Relaxed point defects in GeSi2O6 (C2)

Each is one defect in a periodic cell, named by the atoms that it adds and removes. Nearby atoms may have rearranged, and its site needn't be the most stable one. Unless it was free, the lattice is the bulk crystal's, which may come from another functional.

One Ge vacancy (Ge7O48Si16), relaxed in r2SCAN:
71
Lattice="-8.6078 0 -5.4707 -17.2947 0 0.0328 17.3343 9.795 -5.5199" pbc="T T T"
Ge 4.564 9.686 -10.765
O -3.129 8.822 -10.191
O 5.536 8.436 -10.061
O -0.559 8.198 -9.721
O -9.133 8.077 -9.648
Si -1.959 8.685 -9.076
Si 6.775 8.582 -9.031
O 2.486 7.723 -8.689
O -5.997 7.641 -8.46
O -15.307 5.275 -7.862
O -2.439 7.644 -7.921
O -6.793 5.257 -7.801
O 6.373 7.723 -7.725
Si -2.222 6.147 -7.352
Si 2.085 8.583 -7.383
Si -15.191 3.763 -7.312
Si 10.819 8.684 -7.34
Si -10.869 6.187 -7.222
Si -6.704 3.789 -7.133
O -3.632 5.562 -6.805
O -16.619 3.314 -6.709
O -12.325 5.745 -6.681
O 0.698 8.08 -6.731
O 9.419 8.2 -6.693
O -8.269 3.563 -6.568
O 3.325 8.437 -6.353
O 11.989 8.822 -6.226
O -18.442 1.278 -6.063
O -14.075 3.633 -6.128
O -1.173 6.094 -6.113
O -5.588 3.708 -5.975
O -9.784 6.097 -6.029
Ge 4.297 9.687 -5.652
Ge 0.087 7.083 -5.456
Ge 8.734 7.17 -5.472
Ge -17.209 2.308 -5.422
O -8.553 2.723 -5.432
Ge -12.872 4.675 -5.431
Ge -4.251 4.676 -5.446
O -5.561 0.901 -4.874
O -11.534 3.707 -4.903
O -7.334 6.099 -4.852
O -15.975 1.278 -4.782
O -3.047 3.633 -4.751
O 1.346 6.093 -4.799
O -8.85 3.582 -4.313
O -0.504 3.315 -4.17
O -4.797 5.743 -4.194
O 3.803 5.558 -4.103
O -13.509 0.911 -4.046
Si -10.417 3.791 -3.746
Si -6.254 6.187 -3.656
Si -1.932 3.763 -3.567
Si 2.392 6.144 -3.558
Si -14.98 1.319 -3.502
Si -5.715 1.284 -3.317
O -6.146 2.816 -3.083
O 6.96 5.26 -3.11
O -10.341 0.306 -3.031
O -1.819 5.275 -3.017
O 2.319 2.783 -2.86
O -19.043 0.325 -2.841
O -4.257 1.013 -2.703
O -10.829 2.782 -2.55
O -6.765 0.324 -2.537
O -15.465 0.307 -2.344
O -2.369 2.816 -2.325
Si -2.798 1.283 -2.092
Si -10.827 1.319 -1.874
O -12.299 0.91 -1.332
O -2.949 0.898 -0.534
